Relaxed structures from a DFT study of an O vacancy near the interface of Hf0.5Zr0.5O2/SiO2 on Si(001)

They can include metastable forms and reference structures, such as a clean host or a free molecule. Learned potentials proposed many of the starting structures, and made any amorphous part.

A periodic cell (H8Hf34O259Si244Zr32, charge +1, net moment 1 μB), relaxed in HSE06:
577
Lattice="10.8885 10.8885 0 -10.8885 10.8885 0 1.0861 -0.355 38.0228" pbc="T T T"
O -2.579 8.081 0.213
O -8.04 13.597 0.159
O 2.854 13.587 0.153
O -2.568 18.995 0.213
Si -1.443 9.237 0.291
Si -6.865 14.721 0.31
Si 4.025 14.717 0.301
Si -1.422 20.146 0.28
Si 1.591 1.71 0.431
Si 4.047 9.303 0.404
Si -6.784 9.377 0.444
Si 1.593 12.592 0.423
Si 2.009 17.929 0.387
Si -3.701 6.947 0.52
Si 1.953 6.99 0.455
Si -3.674 17.845 0.51
Si -1.72 3.558 0.631
Si -3.386 12.671 0.594
Si 7.498 12.668 0.584
Si -1.712 14.443 0.63
Si 0.218 8.131 1.596
Si -8.064 10.928 1.637
Si 2.814 10.896 1.61
Si 0.244 19.021 1.558
Si 5.615 8.161 1.738
Si -2.418 10.884 1.731
Si 8.472 10.889 1.724
Si 5.663 13.645 1.671
Si -5.222 13.653 1.677
Si 3.02 16.329 1.728
Si -2.591 5.363 1.82
Si 3.028 5.426 1.768
Si -5.262 8.176 1.766
Si -2.573 16.258 1.815
Si 0.094 2.743 1.864
Si 0.102 13.629 1.861
Si -1.123 6.768 3.028
Si -9.364 9.519 3.011
Si 1.519 9.518 3.021
Si 7.014 9.551 3.041
Si 4.26 12.23 2.972
Si -6.624 12.252 2.995
Si -1.101 17.668 3.007
Si 1.547 4.129 3.095
Si -6.555 6.781 3.139
Si -3.864 9.553 3.066
Si 1.554 15.028 3.075
Si -1.114 1.275 3.201
Si -3.977 4.084 3.173
Si 4.344 6.783 3.15
Si -1.109 12.163 3.2
Si -3.966 14.984 3.169
Si -2.547 2.691 4.447
Si -2.496 8.149 4.392
Si -7.983 8.175 4.396
Si 2.908 8.174 4.4
Si -5.265 10.902 4.398
Si 5.621 10.895 4.388
Si -7.966 13.607 4.398
Si -2.543 13.581 4.443
Si 2.922 13.601 4.375
Si 0.21 16.36 4.449
Si -2.495 19.038 4.369
Si -5.254 5.449 4.548
Si 0.204 5.468 4.461
Si -10.64 10.821 4.504
Si 0.248 10.824 4.511
Si -5.243 16.338 4.554
Si -1.166 4.073 5.787
Si 4.247 4.066 5.815
Si -3.843 6.818 5.818
Si 1.562 6.829 5.792
Si -6.61 9.528 5.771
Si -1.159 9.482 5.808
Si 4.28 9.529 5.771
Si -9.291 12.241 5.801
Si -3.911 12.24 5.788
Si 1.601 12.247 5.796
Si 6.973 12.233 5.784
Si 4.242 14.947 5.805
Si -1.16 14.966 5.779
Si -3.832 17.711 5.814
Si 1.562 17.718 5.788
Si -1.163 20.37 5.797
Si 0.208 2.714 7.142
Si 2.906 5.46 7.145
Si -5.235 8.179 7.148
Si 5.658 8.179 7.145
Si -2.531 10.875 7.122
Si 8.356 10.871 7.118
Si -5.254 13.605 7.149
Si 0.209 13.606 7.139
Si 5.631 13.602 7.144
Si 2.905 16.343 7.139
Si -2.503 5.435 7.175
Si 0.202 8.146 7.175
Si -7.942 10.891 7.171
Si 2.948 10.895 7.168
Si -2.497 16.325 7.172
Si 0.198 19.033 7.168
Si -1.179 1.348 8.48
Si -3.897 4.068 8.503
Si 1.556 4.103 8.497
Si -6.601 6.795 8.495
Si -1.15 6.796 8.544
Si 4.291 6.8 8.497
Si -9.325 9.515 8.503
Si -3.867 9.537 8.508
Si 1.567 9.519 8.505
Si 7.023 9.536 8.509
Si -1.176 12.241 8.48
Si -6.579 12.255 8.531
Si 4.309 12.256 8.531
Si -3.892 14.96 8.504
Si 1.555 14.993 8.497
Si -1.148 17.684 8.544
Si 2.95 2.775 9.843
Si 0.166 10.861 9.833
Si 11.052 10.858 9.832
Si 2.949 13.664 9.844
Si -5.245 5.436 9.865
Si 0.208 5.434 9.892
Si 5.646 5.438 9.866
Si -7.942 8.169 9.862
Si -2.525 8.17 9.883
Si 2.95 8.173 9.864
Si 8.364 8.168 9.885
Si -5.198 10.903 9.877
Si 5.691 10.904 9.876
Si -2.542 13.588 9.86
Si 8.344 13.586 9.859
Si 0.208 16.322 9.894
Si 1.558 1.369 11.075
Si 1.558 12.26 11.078
Si -1.206 4.076 11.198
Si -3.906 6.81 11.22
Si 1.584 6.815 11.222
Si 6.984 6.809 11.224
Si -6.538 9.523 11.201
Si 4.353 9.527 11.204
Si -1.206 14.966 11.202
Si 1.583 17.702 11.225
Si 4.314 4.098 11.275
Si -1.185 9.533 11.268
Si 9.703 9.531 11.27
Si -3.864 12.24 11.292
Si 7.024 12.239 11.292
Si 4.312 14.987 11.276
Si 0.172 2.647 12.434
Si -7.924 10.966 12.403
Si 2.966 10.968 12.406
Si 0.172 13.536 12.438
Si -2.552 5.461 12.571
Si 2.966 5.513 12.609
Si -5.209 8.173 12.637
Si 0.22 8.171 12.58
Si 5.681 8.176 12.638
Si -2.553 16.347 12.578
Si 2.965 16.4 12.613
Si 0.218 19.057 12.583
Si -2.558 10.846 12.702
Si 8.33 10.845 12.703
Si -5.212 13.614 12.662
Si 5.675 13.614 12.661
Si 1.53 4.04 13.704
Si -9.223 9.601 13.749
Si 1.666 9.602 13.749
Si 1.53 14.927 13.71
Si -1.16 6.816 13.927
Si -6.612 12.198 13.927
Si -1.104 12.208 13.933
Si 4.277 12.2 13.931
Si 9.786 12.209 13.931
Si -1.161 17.702 13.932
Si -3.879 15.009 14.03
Si 7.012 15.013 14.02
Si -6.636 6.918 14.057
Si 4.252 6.92 14.054
Si -3.885 9.475 14.152
Si 7.004 9.476 14.154
Si 2.623 2.519 15.064
Si 0.046 5.181 15.059
Si 2.623 13.407 15.071
Si 0.043 16.066 15.065
Si 0.565 0.187 15.166
Si -2.163 2.975 15.181
Si -7.607 8.777 15.22
Si 3.281 8.778 15.221
Si -5.79 10.401 15.229
Si 5.098 10.401 15.232
Si 0.564 11.075 15.168
Si -2.164 13.856 15.191
Si -5.028 5.766 15.319
Si 5.856 5.77 15.32
Si -2.645 7.845 15.467
Si 8.243 7.846 15.471
O 1.564 1.399 15.603
O 1.565 12.286 15.607
O -1.048 4.088 15.665
O -1.05 14.972 15.671
O -3.82 6.763 15.774
O 7.066 6.764 15.775
H 0.83 5.806 16.146
H 0.827 16.691 16.152
O 3.052 3.333 16.404
O 3.052 14.217 16.413
O -2.716 13.095 16.529
O 8.164 13.109 16.517
O 0.328 10.259 16.573
H -5.51 10.829 16.63
H 5.378 10.829 16.632
O 0.328 21.148 16.572
O 5.124 5.413 16.732
O 2.505 8.666 16.696
O 5.14 16.282 16.732
O 2.506 19.554 16.694
O -1.971 8.108 16.953
O -1.975 18.996 16.958
Si 1.301 9.377 17.541
Si 1.301 20.264 17.539
Si 2.589 3.398 17.949
O -4.405 14.459 17.923
O -0.844 5.943 18
Si -3.021 13.629 18.021
Si 7.872 13.625 18.017
Si 2.589 14.288 17.958
O 6.476 14.437 17.957
O -0.847 16.831 18.004
O 1.074 4.007 18.078
Si 5.314 4.661 18.136
O 1.072 14.895 18.083
Si 5.318 15.544 18.145
Si -1.089 7.532 18.196
O 0.348 8.267 18.229
Si -1.09 18.42 18.199
O 0.349 19.154 18.226
O -1.658 3.505 18.498
O -1.66 14.393 18.505
O 3.827 4.215 18.634
Si -0.38 4.521 18.638
O -8.232 12.806 18.568
O 2.657 12.811 18.585
O 3.826 15.111 18.64
Si -0.382 15.41 18.642
O -8.911 10.273 18.705
O 1.98 10.275 18.706
O -3.415 12.425 18.998
O 7.509 12.395 18.972
O -4.954 5.59 19.319
O 5.926 5.587 19.319
Si -8.825 11.667 19.524
Si 2.064 11.665 19.533
O -1.857 7.773 19.637
O -1.85 18.667 19.642
O 0.558 1.272 19.904
O 0.558 12.154 19.914
O -4.236 10.121 20.004
O 6.666 10.111 19.997
O -0.162 4.76 20.217
O -0.164 15.649 20.219
Si -3.361 11.472 20.283
Si 7.541 11.463 20.272
O -1.772 11.16 20.485
O 9.126 11.155 20.506
Si -4.507 5.231 20.832
Si -4.518 16.114 20.832
O -7.956 11.519 20.875
O 2.93 11.511 20.885
Si -0.491 1.05 21.083
O -3.057 4.596 21.122
Si -0.503 11.931 21.082
O -3.067 15.484 21.123
Si -1.67 8.024 21.23
Si -1.675 18.912 21.238
Hf -4.88 8.831 21.324
Hf 6.005 8.829 21.314
O -4.523 6.704 21.531
O 6.352 6.698 21.531
O -5.601 15.077 21.485
O 5.293 15.086 21.482
O -0.493 8.976 21.605
O 7.065 12.148 21.648
O -0.511 19.872 21.633
O 3.274 5.796 21.728
O -3.816 12.141 21.673
O 3.269 16.689 21.722
Zr -1.151 4.504 21.832
Zr -1.161 15.384 21.829
O -0.842 2.438 21.917
O -6.726 8.277 21.944
O -0.853 13.321 21.915
O 4.164 8.273 21.969
O -3.015 8.6 22.043
O 7.86 8.593 22.042
O -1.541 6.625 22.098
O -1.547 17.509 22.097
O 2.854 3.191 22.21
Si 3.901 4.4 22.248
O 1.571 7.722 22.205
O 2.862 14.081 22.21
Si 3.904 15.295 22.241
O 1.57 18.62 22.2
O 0.179 0.319 22.371
Si 3.034 7.217 22.437
O 0.145 11.195 22.377
Si 3.035 18.115 22.425
O -5.436 10.282 22.624
O 5.438 10.291 22.601
Hf -7.757 11.974 22.78
Hf 3.139 11.969 22.79
O 0.404 4.823 23.194
Zr 0.704 9.259 23.155
O 0.401 15.709 23.18
Zr 0.709 20.157 23.159
O -8.28 10.013 23.315
O 2.597 10.007 23.314
Zr -3.291 6.672 23.36
Zr -3.301 17.545 23.355
Hf 6.588 11.788 23.536
Hf -4.299 11.78 23.562
O -6.007 12.835 23.601
O 4.893 12.853 23.597
O 1.604 1.863 23.776
O 1.594 12.747 23.756
O 3.856 4.618 23.908
O -4.41 5.054 23.876
O 3.857 15.516 23.899
O -4.418 15.93 23.884
Hf -0.438 1.593 23.974
O -2.022 4.913 23.981
Hf -0.447 12.474 23.972
O -2.471 12.904 24.046
O 8.418 12.906 24.032
O -2.027 15.795 23.975
O 3.353 7.228 24.107
O -4.997 7.643 24.102
O 5.889 7.633 24.11
O 3.356 18.129 24.097
Hf 1.854 3.867 24.23
Zr -6.433 9.237 24.171
Zr 4.458 9.226 24.153
Hf 1.856 14.753 24.21
O 0.592 7.867 24.72
O 0.591 18.759 24.719
Zr -0.452 6.062 24.784
O -2.157 7.48 24.836
O -0.251 10.677 24.8
O 10.647 10.682 24.791
Zr -0.449 16.948 24.762
O -2.154 18.365 24.816
O -4.64 10.201 24.948
O 6.254 10.202 24.91
Hf 5.049 16.851 25.037
Hf 5.047 5.954 25.052
O -7.169 11.244 25.145
O 3.72 11.256 25.113
Zr -3.368 14.54 25.079
Zr 7.525 14.545 25.066
O 0.121 3.101 25.315
O 0.119 13.99 25.303
O 1.393 5.517 25.509
O 1.394 16.404 25.489
O -4.315 12.619 25.563
O 6.585 12.607 25.558
Zr -6.351 13.116 25.758
Zr 4.545 13.13 25.752
O 2.712 13.932 25.941
O 2.711 3.054 25.968
O -5.294 14.945 26.008
O 5.599 14.945 25.985
Hf 2.159 7.355 26.07
O -7.175 8.801 26.084
O 3.709 8.808 26.07
Hf 2.159 18.243 26.06
O -4.179 6.311 26.384
O 6.716 6.304 26.383
O 3.77 6.079 26.587
O -2.251 9.785 26.592
O 8.649 9.79 26.565
O -1.091 16.917 26.647
O 3.767 16.96 26.566
O -1.091 6.037 26.666
Hf -2.574 7.612 26.839
Hf 8.329 7.606 26.812
Hf -0.342 10.479 26.84
Hf 10.559 10.48 26.836
Zr -4.046 10.672 26.814
Zr 6.875 10.708 26.756
O 1.478 0.816 26.937
O 1.276 9.157 26.932
Zr 3.035 10.517 26.937
O 1.468 11.707 26.926
O 1.287 20.047 26.935
O -2.894 3.781 26.97
Zr -7.848 10.503 26.977
O -2.892 14.668 26.983
O -0.938 1.502 27.126
O -0.937 12.392 27.135
Hf 0.942 2.755 27.217
Hf 0.931 13.646 27.195
O -6.172 11.835 27.408
O 4.716 11.827 27.39
O -4.352 8.843 27.632
O 6.536 8.859 27.566
Zr -4.381 4.964 27.946
Zr -4.378 15.842 27.952
O 1.912 6.919 28.121
O -0.917 7.946 28.119
O 1.902 17.797 28.104
O -0.912 18.837 28.091
O -3.609 12.068 28.238
O 7.275 12.065 28.232
O -0.493 3.955 28.269
O -0.488 14.839 28.271
O 2.245 3.819 28.417
O 2.248 14.689 28.382
Hf -2.005 13.427 28.468
Hf 8.885 13.431 28.455
O 4.916 14.592 28.518
Zr 3.37 5.516 28.579
O -2.856 6.2 28.609
O -5.975 14.613 28.556
Zr 3.36 16.404 28.554
O -2.854 17.099 28.602
Hf -0.925 5.894 28.825
Hf -0.922 16.786 28.809
O -5.679 6.441 28.912
O 5.222 6.46 28.91
O 2.77 9.756 28.93
O -0.264 10.355 28.948
O 10.625 10.361 28.931
O -8.11 9.732 28.963
Zr 0.826 8.538 29.053
Zr 0.828 19.432 29.052
Zr 5.617 12.826 29.247
Zr -5.278 12.808 29.269
O 0.925 1.902 29.448
Hf 5.819 8.39 29.361
Hf -5.105 8.366 29.463
O 0.931 12.774 29.471
O -3.586 14.377 29.493
O 7.3 14.38 29.477
O -5.476 10.499 29.706
O 5.393 10.472 29.716
O 3.738 12.423 29.944
O -7.147 12.424 29.973
O 0.188 6.961 30.209
O 0.184 17.848 30.187
Hf 2.365 2.991 30.286
O 9.26 12.788 30.34
Hf 2.365 13.901 30.269
O 7.397 8.287 30.402
O -1.626 12.775 30.352
O 2.9 16.013 30.442
O 2.91 5.166 30.487
O -3.506 8.225 30.47
Hf 3.58 10.44 30.544
Hf -7.266 10.391 30.598
Zr -0.001 11.396 30.663
Zr 10.888 11.398 30.658
O -1.328 4.682 30.834
O -1.346 15.565 30.837
O 4.373 8.443 30.867
O -6.453 8.51 30.98
O 0.941 9.364 30.981
O 0.894 20.269 30.969
O -5.036 13.405 31.343
O 5.848 13.419 31.319
Zr -2.963 14.151 31.496
Zr 7.925 14.155 31.483
O 1.968 0.876 31.683
O 1.073 3.712 31.748
O 2.024 11.691 31.699
O 1.065 14.589 31.73
Si -3.176 8.432 32.032
Si 7.74 8.447 31.967
Si -0.299 15.403 32.045
Si -0.299 4.517 32.053
O 3.51 14.278 32.135
O 3.526 3.423 32.152
O -3.801 4.96 32.173
Hf 0.267 7.884 32.232
O -3.852 15.835 32.193
Hf 0.29 18.77 32.225
O -1.706 7.89 32.289
O 2.407 18.126 32.343
O -1.71 18.755 32.255
O -3.418 9.977 32.407
O 7.464 9.974 32.389
O -0.996 10.996 32.377
O 9.873 11.013 32.359
O 2.445 7.24 32.451
Zr 2.51 5.193 32.578
Si -6.051 13.508 32.613
Si 4.842 13.515 32.599
Zr 2.529 16.094 32.554
O 0.366 5.836 32.701
O 6.503 7.613 32.748
Hf 4.195 7.994 32.741
O -3.058 12.613 32.716
O 7.809 12.618 32.708
O 0.355 16.72 32.695
O 3.335 9.828 32.832
O -7.664 9.864 32.775
O -4.367 7.613 32.864
Hf -6.815 7.982 33.038
Si -2.468 11.151 33.022
Si 8.406 11.158 33.01
O -6.634 12.035 32.983
O 4.302 12.027 32.986
O 4.737 16.866 33.018
Si -8.139 11.383 33.077
Si 2.815 11.356 33.096
O -1.094 3.611 33.17
Si -4.509 5.961 33.19
O 4.748 6.041 33.199
Si 6.408 5.979 33.22
O -1.097 14.496 33.164
O 5.428 14.231 33.939
O -5.462 14.22 33.956
O 0.304 19.627 34.013
O 0.321 8.648 34.066
O 1.919 0.795 34.392
O 1.967 11.645 34.4
O 2.457 16.133 34.504
O 2.389 5.153 34.555
O -3.738 5.835 34.616
O -2.623 10.976 34.641
O 8.245 10.967 34.626
O -3.65 16.813 34.602
Si -0.903 3.444 34.831
Si -0.882 14.329 34.823
O 3.452 18.535 34.898
O 0.62 2.888 35.187
O 0.637 13.752 35.156
O -1.7 7.471 35.335
O -2.083 13.408 35.341
O 8.797 13.39 35.335
O -1.588 18.368 35.349
O 3.484 2.532 35.429
O -1.287 4.912 35.378
O 3.489 13.427 35.414
O -1.226 15.805 35.374
Si 1.954 1.947 35.544
Si -0.199 8.107 35.484
Si 1.97 12.825 35.532
Si -5.781 13.686 35.482
Si 5.112 13.694 35.465
Si 2.478 17.383 35.533
Si -0.103 19.058 35.458
Si -2.445 6.051 35.584
O -4.678 12.477 35.611
O 6.2 12.471 35.592
Si -2.353 16.968 35.584
Si 2.269 6.301 35.669
Si -3.067 12.15 35.659
Si 7.808 12.138 35.65
O 0.977 17.914 35.812
O 0.785 6.879 35.898
O -0.092 9.191 36.711
O -5.465 14.691 36.727
O 5.433 14.681 36.719
O -0.066 20.124 36.708
O 1.874 1.247 36.999
O 1.881 12.129 36.989
O 2.891 16.802 36.989
O 2.709 5.757 37.127
O -3.046 5.982 37.085
O -2.993 16.882 37.067
H 5.762 9.511 37.2
O -2.727 11.695 37.156
O 8.143 11.686 37.15
H -0.166 3.631 37.32
H -5.048 9.594 37.257
H -0.16 14.5 37.313
O 4.052 7.804 37.926
O -6.782 7.894 37.99
